Relaxed crystal structures

MoIrAl3 (Pm-3m), relaxed in r2SCAN:
{"group": "Pm-3m", "cell": {"a": 6.08}, "sites": [["Mo", "3c", 0, 0.5, 0.5], ["Ir", "3d", 0.5, 0, 0], ["Al", "1b", 0.5, 0.5, 0.5], ["Al", "8g", 0.2284, 0.2284, 0.2284]]}

MoIrAl3 (I4mm), relaxed in r2SCAN:
{"group": "I4mm", "cell": {"a": 3.116, "c": 14.904}, "sites": [["Al", "2a", 0, 0, 0], ["Ir", "2a", 0.5, 0.5, 0.1033], ["Al", "2a", 0, 0, 0.1922], ["Mo", "2a", 0.5, 0.5, 0.8931], ["Al", "2a", 0, 0, 0.7957]]}

MoIrAl3 (P-3m1), relaxed in r2SCAN:
{"group": "P-3m1", "cell": {"a": 4.324, "c": 10.414}, "sites": [["Al", "1a", 0, 0, 0], ["Al", "1b", 0, 0, 0.5], ["Mo", "2d", "1/3", "2/3", 0.0458], ["Al", "2d", "1/3", "2/3", 0.3263], ["Ir", "2d", "1/3", "2/3", 0.5743], ["Al", "2d", "1/3", "2/3", 0.8026]]}

Mo2Al3 (P-3m1), no spin, relaxed in r2SCAN:
{"group": "P-3m1", "cell": {"a": 4.419, "c": 5.27}, "sites": [["Mo", "2d", "1/3", "2/3", 0.9047], ["Al", "1a", 0, 0, 0], ["Al", "2d", "1/3", "2/3", 0.3937]]}

MoIrAl3 (P213), relaxed in r2SCAN:
{"group": "P2_13", "cell": {"a": 6.76}, "sites": [["Al", "12b", 0.1117, 0.2063, 0.4541], ["Mo", "4a", 0.7009, 0.7009, 0.7009], ["Ir", "4a", 0.0798, 0.0798, 0.0798]]}

MoIrAl3 (Cmcm), relaxed in r2SCAN:
{"group": "Cmcm", "cell": {"a": 4.458, "b": 14.262, "c": 4.508}, "sites": [["Mo", "4c", 0, 0.3522, 0.25], ["Ir", "4c", 0, 0.1424, 0.25], ["Al", "4c", 0, 0.7489, 0.25], ["Al", "4c", 0, 0.9443, 0.25], ["Al", "4c", 0, 0.552, 0.25]]}

MoIrAl3 (P-3m1), relaxed in r2SCAN:
{"group": "P-3m1", "cell": {"a": 4.308, "c": 76.226}, "sites": [["Ir", "2d", "2/3", "1/3", 0.0253], ["Ir", "2d", "1/3", "2/3", 0.076], ["Ir", "2d", "2/3", "1/3", 0.1267], ["Ir", "2d", "1/3", "2/3", 0.1774], ["Ir", "2d", "2/3", "1/3", 0.228], ["Ir", "2d", "1/3", "2/3", 0.2786], ["Ir", "2d", "2/3", "1/3", 0.3287], ["Ir", "2d", "1/3", "2/3", 0.3812], ["Al", "2c", 0, 0, 0.0254], ["Al", "2c", 0, 0, 0.076], ["Al", "2c", 0, 0, 0.1267], ["Al", "2c", 0, 0, 0.1773], ["Al", "2c", 0, 0, 0.2281], ["Al", "2c", 0, 0, 0.2792], ["Al", "2c", 0, 0, 0.3334], ["Al", "2c", 0, 0, 0.3733], ["Al", "2d", "1/3", "2/3", 0.0081], ["Al", "2d", "1/3", "2/3", 0.0426], ["Al", "2d", "2/3", "1/3", 0.0588], ["Al", "2d", "2/3", "1/3", 0.0933], ["Al", "2d", "1/3", "2/3", 0.1094], ["Al", "2d", "1/3", "2/3", 0.144], ["Al", "2d", "2/3", "1/3", 0.1601], ["Al", "2d", "2/3", "1/3", 0.1946], ["Al", "2d", "1/3", "2/3", 0.2109], ["Al", "2d", "1/3", "2/3", 0.2455], ["Al", "2d", "2/3", "1/3", 0.2618], ["Al", "2d", "2/3", "1/3", 0.2963], ["Al", "2d", "1/3", "2/3", 0.3131], ["Al", "2d", "1/3", "2/3", 0.3479], ["Al", "2d", "2/3", "1/3", 0.3615], ["Al", "2d", "2/3", "1/3", 0.3963], ["Mo", "2c", 0, 0, 0.408], ["Mo", "2d", "1/3", "2/3", 0.419], ["Mo", "2d", "2/3", "1/3", 0.4322], ["Mo", "2c", 0, 0, 0.4435], ["Mo", "2d", "1/3", "2/3", 0.4571], ["Mo", "2d", "2/3", "1/3", 0.4687], ["Mo", "2c", 0, 0, 0.4817], ["Mo", "2d", "1/3", "2/3", 0.4934]]}

MoIrAl3 (P-62m), relaxed in r2SCAN:
{"group": "P-62m", "cell": {"a": 9.552, "c": 2.836}, "sites": [["Mo", "3f", 0.4312, 0, 0], ["Ir", "3f", 0.7509, 0, 0], ["Al", "3g", 0.1794, 0, 0.5], ["Al", "6k", 0.2011, 0.718, 0.5]]}

MoIrAl3 (Fm-3m), relaxed in r2SCAN:
{"group": "Fm-3m", "cell": {"a": 12.102}, "sites": [["Mo", "24e", 0.2231, 0, 0], ["Ir", "24d", 0, 0.25, 0.25], ["Al", "32f", 0.1483, 0.1483, 0.1483], ["Al", "32f", 0.3742, 0.3742, 0.3742], ["Al", "4a", 0, 0, 0], ["Al", "4b", 0.5, 0.5, 0.5]]}

MoIrAl3 (R-3m), relaxed in r2SCAN:
{"group": "R-3m", "cell": {"a": 4.299, "c": 231.575}, "sites": [["Al", "6c", 0, 0, 0.0083], ["Al", "6c", 0, 0, 0.025], ["Al", "6c", 0, 0, 0.0417], ["Al", "6c", 0, 0, 0.0584], ["Al", "6c", 0, 0, 0.0751], ["Al", "6c", 0, 0, 0.0919], ["Al", "6c", 0, 0, 0.1088], ["Al", "6c", 0, 0, 0.1274], ["Mo", "6c", 0, 0, 0.14], ["Mo", "6c", 0, 0, 0.1525], ["Mo", "6c", 0, 0, 0.1646], ["Al", "6c", 0, 0, 0.336], ["Al", "6c", 0, 0, 0.3474], ["Ir", "6c", 0, 0, 0.3584], ["Al", "6c", 0, 0, 0.3694], ["Al", "6c", 0, 0, 0.3808], ["Ir", "6c", 0, 0, 0.3918], ["Al", "6c", 0, 0, 0.4028], ["Al", "6c", 0, 0, 0.4142], ["Ir", "6c", 0, 0, 0.4251], ["Al", "6c", 0, 0, 0.4364], ["Al", "6c", 0, 0, 0.4478], ["Ir", "6c", 0, 0, 0.4583], ["Mo", "6c", 0, 0, 0.4697], ["Mo", "6c", 0, 0, 0.4816], ["Mo", "6c", 0, 0, 0.4939], ["Ir", "6c", 0, 0, 0.675], ["Al", "6c", 0, 0, 0.686], ["Al", "6c", 0, 0, 0.6974], ["Ir", "6c", 0, 0, 0.7084], ["Al", "6c", 0, 0, 0.7194], ["Al", "6c", 0, 0, 0.7308], ["Ir", "6c", 0, 0, 0.7418], ["Al", "6c", 0, 0, 0.7529], ["Al", "6c", 0, 0, 0.7643], ["Ir", "6c", 0, 0, 0.7751], ["Al", "6c", 0, 0, 0.7868], ["Al", "6c", 0, 0, 0.7989], ["Mo", "6c", 0, 0, 0.811], ["Mo", "6c", 0, 0, 0.8231]]}

MoIrAl3 (Pnma), relaxed in r2SCAN:
{"group": "Pnma", "cell": {"a": 5.341, "b": 4.067, "c": 13.308}, "sites": [["Mo", "4c", 0.0222, 0.25, 0.1633], ["Ir", "4c", 0.1751, 0.25, 0.5413], ["Al", "4c", 0.0245, 0.25, 0.3638], ["Al", "4c", 0.158, 0.25, 0.9557], ["Al", "4c", 0.2148, 0.25, 0.736]]}
